Relaxed surfaces of AgIn3Sb2Te2 (P-4m2)

Miller indices refer to the conventional cell with roughly a = 4.7 Å, c = 13.0 Å. A slab's termination, or an adsorbate's site, needn't be the most stable one. Unless it was free, the lattice is the bulk crystal's, which may come from another functional.

A (001) slab (AgIn3Sb2Te2), relaxed in r2SCAN with the first 4 atoms held:
8
Lattice="4.6062 0 0 0 4.6062 0 0 0 25.9033" pbc="T T F"
In 2.303 2.303 10.454
Sb 0 2.303 12.093
In 0 0 13.741
Sb 2.303 0 15.389
Ag 0 0 7.49
Te 2.303 0 8.664
In 2.303 2.303 17.105
Te 0 2.303 18.683
